Relaxed structures: Fm-3m Ag(111) on I4/m Ga2Te5(100)

14 cells of Ag(111) on 2 of Ga2Te5(100), with [2-31] along [010]; the film is strained by +5.0% and +3.7% in the plane and −3.3% along its normal. The learned potential PET-MAD placed the film on the substrate, for up to three pairs of terminations. DFT then relaxed up to 6 Å on each side of the interface, with the rest of the substrate held and the rest of the film rigid, and the same atoms of each slab alone.

The interface (Ag70Ga24Te60), relaxed in r2SCAN+rVV10:
154
Lattice="0 8.0161 0 -13.7225 0 0 0 0 48" pbc="T T F"
Te -6.863 6.47 6.916
Te -0.002 6.47 6.916
Te -10.294 1.285 6.998
Te -3.433 1.285 6.998
Ga -12.055 7.83 8.323
Ga -8.532 7.83 8.324
Ga -5.193 7.83 8.323
Ga -1.67 7.83 8.324
Te -10.29 3.82 8.601
Te -3.429 3.82 8.601
Te -6.862 1.382 9.71
Te -0.001 1.382 9.71
Te -10.294 6.614 9.921
Te -3.432 6.614 9.921
Te -6.862 5.334 10.871
Te -0.001 5.334 10.871
Te -10.293 2.45 11.013
Te -3.432 2.45 11.013
Te -6.861 0 12.36
Te 0 0 12.36
Ga -12.007 4.008 12.36
Ga -8.577 4.008 12.36
Ga -5.146 4.008 12.36
Ga -1.715 4.008 12.36
Te -10.292 5.493 13.723
Te -3.431 5.493 13.723
Te -6.861 2.644 13.845
Te 0 2.644 13.845
Te -10.292 1.364 14.883
Te -3.431 1.364 14.883
Te -6.861 6.531 15.004
Te 0 6.531 15.004
Ga -12.007 0 16.368
Ga -8.577 0 16.368
Ga -5.146 0 16.368
Ga -1.715 0 16.368
Te -10.292 4.008 16.368
Te -3.431 4.008 16.368
Te -6.861 1.485 17.731
Te 0 1.485 17.731
Te -10.292 6.652 17.853
Te -3.431 6.652 17.853
Te -6.861 5.372 18.891
Te 0 5.372 18.891
Te -10.292 2.523 19.012
Te -3.431 2.523 19.012
Te -6.861 0 20.376
Te 0 0 20.376
Ga -12.007 4.008 20.376
Ga -8.577 4.008 20.376
Ga -5.146 4.008 20.376
Ga -1.715 4.008 20.376
Te -10.292 5.493 21.739
Te -3.431 5.493 21.739
Te -6.861 2.644 21.861
Te 0 2.644 21.861
Te -10.292 1.364 22.899
Te -3.431 1.364 22.899
Te -6.861 6.531 23.02
Te 0 6.531 23.02
Ga -12.007 0 24.384
Ga -8.577 0 24.384
Ga -5.146 0 24.384
Ga -1.715 0 24.384
Te -10.292 4.008 24.384
Te -3.431 4.008 24.384
Te -6.857 1.416 25.761
Te -0.005 1.4 25.753
Te -3.433 6.643 25.846
Te -10.29 6.627 25.86
Te -13.614 5.374 26.886
Te -10.286 2.304 27.036
Te -3.439 2.594 27.079
Te -6.996 5.55 27.218
Ga -12.091 3.784 28.272
Ga -5.018 4.228 28.34
Ga -1.683 4.16 28.305
Ga -8.56 3.731 28.361
Te -7.118 7.404 29.411
Te -0.23 2.381 29.625
Te -3.342 5.836 29.587
Te -10.284 5.179 29.708
Te -6.615 2.673 29.878
Te -13.492 6.831 30.086
Ag -8.731 6.697 31.834
Ag -5.769 7.146 31.919
Ag -2.828 7.786 31.944
Ag -10.76 0.927 32.018
Ag -4.772 1.925 32.028
Ag -1.96 2.619 31.996
Ag -12.68 3.293 31.983
Ag -9.776 3.697 32.01
Ag -6.85 4.43 32.013
Ag -1.01 5.386 32.041
Ag -7.897 1.417 32.062
Ag -3.905 4.78 32.052
Ag -11.676 6.148 32.078
Ag -13.677 0.532 32.156
Ag -3.181 1.437 34.249
Ag -10.017 5.487 34.237
Ag -7.131 6.069 34.223
Ag -4.205 6.614 34.236
Ag -9.112 0.274 34.252
Ag -6.158 0.859 34.261
Ag -0.271 2.135 34.323
Ag -11.072 2.641 34.258
Ag -8.118 3.192 34.268
Ag -5.194 3.732 34.264
Ag -2.247 4.322 34.294
Ag -12.997 4.926 34.272
Ag -1.259 7.186 34.269
Ag -12.035 7.787 34.312
Ag -4.512 0.32 36.527
Ag -1.571 0.892 36.527
Ag -12.353 1.465 36.527
Ag -9.413 2.037 36.527
Ag -6.472 2.61 36.527
Ag -3.532 3.183 36.527
Ag -0.591 3.755 36.527
Ag -11.373 4.328 36.527
Ag -8.433 4.9 36.527
Ag -5.492 5.473 36.527
Ag -2.551 6.045 36.527
Ag -13.334 6.618 36.527
Ag -10.393 7.191 36.527
Ag -7.452 7.763 36.527
Ag -13.657 0.313 38.797
Ag -10.716 0.885 38.797
Ag -7.776 1.458 38.797
Ag -4.835 2.03 38.797
Ag -1.895 2.603 38.797
Ag -12.677 3.176 38.797
Ag -9.736 3.748 38.797
Ag -6.796 4.321 38.797
Ag -3.855 4.893 38.797
Ag -0.914 5.466 38.797
Ag -11.697 6.038 38.797
Ag -8.756 6.611 38.797
Ag -5.815 7.184 38.797
Ag -2.875 7.756 38.797
Ag -9.079 0.309 41.065
Ag -6.139 0.882 41.065
Ag -3.198 1.454 41.065
Ag -0.258 2.027 41.065
Ag -11.04 2.6 41.065
Ag -8.099 3.172 41.065
Ag -5.159 3.745 41.065
Ag -2.218 4.317 41.065
Ag -13 4.89 41.065
Ag -10.06 5.463 41.065
Ag -7.119 6.035 41.065
Ag -4.179 6.608 41.065
Ag -1.238 7.18 41.065
Ag -12.02 7.753 41.065

The strained slab of Fm-3m Ag(111) alone (Ag70), relaxed in r2SCAN+rVV10:
70
Lattice="0 8.0161 0 -13.7225 0 0 0 0 22.4" pbc="T T F"
Ag -13.673 0.356 6.667
Ag -10.734 0.927 6.668
Ag -7.793 1.5 6.668
Ag -4.853 2.074 6.667
Ag -1.91 2.649 6.665
Ag -12.691 3.222 6.667
Ag -9.754 3.792 6.668
Ag -6.812 4.364 6.67
Ag -3.871 4.937 6.667
Ag -0.931 5.507 6.667
Ag -11.714 6.082 6.666
Ag -8.773 6.653 6.668
Ag -5.832 7.227 6.668
Ag -2.891 7.802 6.668
Ag -9.089 0.344 8.929
Ag -6.147 0.919 8.931
Ag -3.207 1.492 8.929
Ag -0.267 2.063 8.93
Ag -11.05 2.634 8.93
Ag -8.11 3.208 8.932
Ag -5.168 3.781 8.93
Ag -2.227 4.354 8.931
Ag -13.01 4.927 8.931
Ag -10.069 5.495 8.93
Ag -7.128 6.071 8.931
Ag -4.188 6.643 8.929
Ag -1.245 7.217 8.929
Ag -12.028 7.783 8.932
Ag -4.505 0.333 11.198
Ag -1.565 0.906 11.198
Ag -12.347 1.478 11.198
Ag -9.406 2.051 11.198
Ag -6.466 2.624 11.198
Ag -3.525 3.196 11.198
Ag -0.585 3.769 11.198
Ag -11.367 4.341 11.198
Ag -8.426 4.914 11.198
Ag -5.485 5.487 11.198
Ag -2.545 6.059 11.198
Ag -13.327 6.632 11.198
Ag -10.386 7.204 11.198
Ag -7.446 7.777 11.198
Ag -13.65 0.326 13.468
Ag -10.71 0.899 13.468
Ag -7.769 1.472 13.468
Ag -4.829 2.044 13.468
Ag -1.888 2.617 13.468
Ag -12.67 3.189 13.468
Ag -9.729 3.762 13.468
Ag -6.789 4.334 13.468
Ag -3.848 4.907 13.468
Ag -0.908 5.479 13.468
Ag -11.69 6.052 13.468
Ag -8.749 6.625 13.468
Ag -5.809 7.197 13.468
Ag -2.868 7.77 13.468
Ag -9.073 0.323 15.735
Ag -6.132 0.895 15.735
Ag -3.192 1.468 15.735
Ag -0.251 2.041 15.735
Ag -11.033 2.613 15.735
Ag -8.093 3.186 15.735
Ag -5.152 3.758 15.735
Ag -2.212 4.331 15.735
Ag -12.994 4.904 15.735
Ag -10.053 5.476 15.735
Ag -7.112 6.049 15.735
Ag -4.172 6.621 15.735
Ag -1.231 7.194 15.735
Ag -12.013 7.766 15.735
